Relaxed surfaces of Hf2O (Pnnm)

Miller indices refer to the conventional cell with roughly a = 5.1 Å, b = 5.5 Å, c = 3.2 Å. A slab's termination, or an adsorbate's site, needn't be the most stable one. Unless it was free, the lattice is the bulk crystal's, which may come from another functional.

A (111) slab (40 Hf and 20 O atoms), relaxed in r2SCAN:
60
Lattice="5.9755 0 0 -2.6364 12.6122 0 0 0 27.134" pbc="T T F"
O 5.942 0.039 7.774
Hf 4.111 0.572 8.488
O 3.035 2.535 8.546
Hf -0.262 6.847 8.544
O -1.297 8.893 8.51
Hf 4.934 3.678 8.68
Hf 0.63 9.934 8.664
Hf 1.035 1.441 8.878
Hf 2.703 7.798 8.948
Hf 3.632 10.901 8.897
Hf 1.938 4.629 9.003
O -0.008 5.152 9.938
O 1.694 11.466 9.877
Hf 4.01 5.718 10.917
Hf -0.309 12.031 10.865
Hf 3.284 2.55 10.958
Hf -1.011 8.846 10.959
O 1.33 1.449 11.109
O 2.979 7.735 11.134
Hf 5.32 0.367 11.335
Hf 1.007 6.649 11.32
Hf 0.303 3.472 11.406
Hf 1.979 9.793 11.387
O 4.299 4.023 12.375
O -0.004 10.34 12.355
Hf 2.333 4.587 13.335
Hf -1.966 10.897 13.316
Hf 1.62 1.394 13.372
Hf 3.294 7.706 13.376
O 5.624 0.303 13.567
O 1.318 6.609 13.567
Hf 4.603 2.321 13.818
Hf -0.657 5.512 13.758
Hf 0.303 8.632 13.799
Hf 1.017 11.825 13.762
O 2.64 2.879 14.779
O -1.663 9.195 14.759
Hf 0.658 3.425 15.746
Hf 2.333 9.747 15.728
Hf -0.047 0.239 15.799
Hf 1.629 6.569 15.814
O -0.342 5.484 16
O 1.306 11.769 16.025
Hf 3.648 4.373 16.175
Hf -1.374 7.5 16.217
Hf -0.648 10.668 16.176
Hf 2.946 1.187 16.269
O 2.644 8.067 17.196
O 0.942 1.752 17.257
Hf 0.698 8.589 18.131
Hf 4.98 2.317 18.237
Hf -0.066 5.42 18.186
Hf 1.601 11.777 18.256
Hf 2.007 3.284 18.47
Hf 3.678 9.54 18.454
Hf 1.162 0.034 18.646
O 3.933 4.325 18.624
Hf 2.899 6.371 18.59
O -0.399 10.684 18.587
O 5.306 0.567 19.36

A (111) slab (20 Hf and 10 O atoms), relaxed in r2SCAN with the first 12 atoms held:
30
Lattice="5.9755 0 0 1.6695 6.3061 0 0 0 26.1738" pbc="T T F"
O 2.636 2.886 11.393
Hf 5.925 0.256 12.42
Hf 6.642 3.44 12.354
O 5.624 5.469 12.607
Hf 3.654 4.376 12.793
Hf 2.937 1.192 12.86
O 0.967 1.746 13.82
Hf 4.972 2.3 14.78
Hf 5.925 5.422 14.847
O 3.955 4.329 15.034
Hf 1.984 3.236 15.22
Hf 1.268 0.052 15.287
O 1.376 1.443 7.547
Hf 4.066 5.75 7.594
Hf 3.287 2.558 7.652
Hf 5.351 0.412 7.99
Hf 6.256 3.467 8.052
O 4.311 4.025 8.956
Hf 2.355 4.588 9.941
Hf 1.62 1.412 9.981
O 5.619 0.283 10.177
Hf 4.604 2.337 10.438
Hf 5.32 5.509 10.365
O 5.253 0.621 16.277
Hf 3.321 1.183 17.276
Hf 4.242 4.36 17.297
Hf 6.319 2.149 17.463
O 2.265 3.219 17.629
Hf 7.144 5.228 17.693
O 5.308 5.755 18.407

A (120) slab (40 Hf and 20 O atoms), relaxed in r2SCAN:
60
Lattice="6.317 0 0 0 11.6404 0 0 0 27.4361" pbc="T T F"
O 1.579 0.691 7.729
O 0.015 8.811 8.535
O 3.143 8.811 8.535
Hf 1.579 10.471 8.536
Hf 3.169 4.542 8.651
Hf 6.306 4.542 8.651
Hf 4.738 10.387 8.832
Hf 0.028 1.446 8.891
Hf 3.13 1.446 8.891
Hf 4.738 7.235 8.963
Hf 1.579 7.254 8.957
O 1.579 5.293 9.985
O 4.738 5.291 9.99
Hf 1.579 3.219 11.038
Hf 3.17 8.92 11.042
Hf 6.306 8.92 11.042
Hf 4.738 3.243 11.093
O 3.164 1.613 11.194
O 6.312 1.613 11.194
Hf 1.579 11.623 11.326
Hf 4.738 0.025 11.439
Hf 0.006 5.936 11.448
Hf 3.152 5.936 11.448
O 1.579 9.652 12.482
O 4.738 9.66 12.493
Hf 3.166 1.718 13.495
Hf 6.309 1.718 13.495
Hf 1.579 7.666 13.565
Hf 4.738 7.675 13.605
O 0 6.043 13.718
O 3.159 6.043 13.718
Hf 1.579 4.412 13.831
Hf 4.738 4.42 13.871
Hf 0.008 10.368 13.941
Hf 3.151 10.368 13.941
O 1.579 2.426 14.943
O 4.738 2.434 14.954
Hf 1.579 0.421 15.997
Hf 3.165 6.15 15.988
Hf 6.311 6.15 15.988
Hf 4.738 0.463 16.11
O 0.005 10.473 16.242
O 3.153 10.473 16.242
Hf 1.579 8.843 16.343
Hf 0.011 3.167 16.394
Hf 3.147 3.167 16.394
Hf 4.738 8.867 16.398
O 1.579 6.795 17.446
O 4.738 6.793 17.451
Hf 4.738 4.832 18.479
Hf 1.579 4.851 18.473
Hf 3.187 10.641 18.545
Hf 6.289 10.641 18.545
Hf 1.579 1.699 18.604
Hf 0.011 7.544 18.785
Hf 3.148 7.544 18.785
Hf 4.738 1.615 18.9
O 3.174 3.275 18.901
O 6.302 3.275 18.901
O 4.738 11.395 19.707

A (110) slab (32 Hf and 16 O atoms), relaxed in r2SCAN:
48
Lattice="6.317 0 0 0 7.636 0 0 0 30.1662" pbc="T T F"
O 6.294 0.257 7.691
O 1.573 3.618 7.703
Hf 1.529 1.575 7.9
Hf 4.692 1.433 8.066
Hf 3.117 3.98 9.042
Hf 0.038 3.924 9.059
Hf 0.004 7.027 9.623
Hf 3.182 7.013 9.814
Hf 1.584 1.782 10.884
Hf 4.744 1.779 10.962
O 3.174 3.367 11.274
O 6.314 3.354 11.276
O 1.545 7.165 11.302
O 4.789 7.171 11.312
Hf 1.585 4.941 11.618
Hf 4.74 4.938 11.678
Hf 0.012 7.379 12.905
Hf 3.157 7.369 12.897
Hf 0.006 2.72 13.479
Hf 3.164 2.723 13.486
Hf 1.584 5.165 14.672
Hf 4.744 5.162 14.697
O 1.586 2.92 15.086
O 4.745 2.923 15.08
O 0.007 6.739 15.079
O 3.166 6.739 15.087
Hf 1.585 0.68 15.469
Hf 4.743 0.677 15.495
Hf 0.005 3.119 16.68
Hf 3.165 3.122 16.687
Hf 3.171 6.099 17.261
Hf 6.316 6.11 17.269
Hf 1.581 0.905 18.489
Hf 4.744 0.902 18.549
O 0.016 2.476 18.892
O 3.156 2.489 18.89
O 1.63 6.308 18.854
O 4.704 6.314 18.864
Hf 1.586 4.063 19.205
Hf 4.742 4.06 19.282
Hf 0.024 6.466 20.352
Hf 3.163 6.451 20.543
Hf 3.197 1.919 21.107
Hf 6.275 1.862 21.124
Hf 1.533 4.409 22.101
Hf 4.687 4.268 22.266
O 4.732 2.225 22.463
O 3.135 5.586 22.475

A (010) slab (24 Hf and 12 O atoms), relaxed in r2SCAN:
36
Lattice="5.9755 0 0 2.6364 5.3624 0 0 0 32.1231" pbc="T T F"
O 8.344 5.196 7.628
Hf 4.055 0.618 8.487
Hf 2.344 3.367 8.487
Hf 0.98 0.61 9.263
Hf 5.316 3.31 9.592
O 2.968 0.055 10.331
O 1.359 2.639 10.331
Hf 3.267 2.034 11.305
Hf 7.611 4.739 11.273
Hf 6.273 2.05 12.288
Hf 4.607 4.725 12.288
O 0.007 0.005 13.224
O 4.308 2.682 13.217
Hf 4.006 0.631 14.122
Hf 2.334 3.317 14.122
Hf 1.019 0.634 15.144
Hf 5.323 3.315 15.15
O 2.986 0.003 16.062
O 1.32 2.678 16.062
Hf 3.287 2.047 16.979
Hf 7.595 4.729 16.973
Hf 6.275 2.05 18.001
Hf 4.609 4.727 18.001
O 4.298 2.677 18.899
O 8.61 5.361 18.906
Hf 4.009 0.632 19.835
Hf 2.336 3.319 19.835
Hf 1.039 0.647 20.818
Hf 5.307 3.305 20.85
O 2.947 0.042 21.792
O 1.337 2.626 21.792
Hf 7.602 4.734 22.531
Hf 3.326 2.071 22.86
Hf 6.226 2.063 23.636
Hf 4.599 4.677 23.636
O 4.574 2.848 24.495

A (011) slab (40 Hf and 20 O atoms), relaxed in r2SCAN:
60
Lattice="8.2634 0 0 2.0359 8.0087 0 0 0 28.818" pbc="T T F"
O 9.182 4.245 7.737
O 2.248 7.848 7.687
Hf 1.583 6.052 8.437
Hf 2.063 0.057 8.528
Hf 4.747 1.998 8.522
Hf 7.271 4.099 8.472
Hf 7.577 1.073 9.223
Hf 1.916 3.056 9.224
Hf 4.387 5.059 9.425
Hf 7.015 7.006 9.402
O 8.085 3.098 10.215
O 9.128 7.101 10.222
O 3.932 3.048 10.287
O 4.972 7.067 10.288
Hf 3.524 1.041 11.216
Hf 6.019 3.154 11.198
Hf 8.671 5.074 11.238
Hf 2.912 7.15 11.238
Hf 0.658 2.048 12.05
Hf 6.277 0.141 12.07
Hf 3.142 4.132 12.107
Hf 5.805 6.034 12.118
O 2.723 2.131 13.018
O 6.878 2.127 13.006
O 7.888 6.137 13.036
O 3.753 6.121 13.051
Hf 2.32 0.113 13.975
Hf 4.817 2.228 13.958
Hf 7.478 4.112 13.97
Hf 1.697 6.228 13.987
Hf 7.715 1.092 14.831
Hf 1.935 3.208 14.848
Hf 7.093 7.206 14.843
Hf 4.596 5.091 14.86
O 1.525 1.183 15.782
O 5.659 1.198 15.767
O 2.535 5.192 15.812
O 6.69 5.188 15.799
Hf 3.607 1.285 16.7
Hf 6.271 3.187 16.711
Hf 3.136 7.179 16.748
Hf 8.755 5.271 16.768
Hf 6.5 0.169 17.58
Hf 0.742 2.245 17.58
Hf 3.394 4.165 17.62
Hf 5.889 6.278 17.602
O 4.441 0.252 18.53
O 5.48 4.272 18.531
O 0.284 0.218 18.596
O 1.327 4.221 18.603
Hf 2.397 0.314 19.416
Hf 5.025 2.26 19.393
Hf 7.496 4.263 19.594
Hf 1.835 6.246 19.595
Hf 2.142 3.22 20.345
Hf 4.666 5.321 20.296
Hf 7.349 7.262 20.29
Hf 7.83 1.267 20.381
O 8.494 3.074 21.081
O 9.2 7.48 21.131
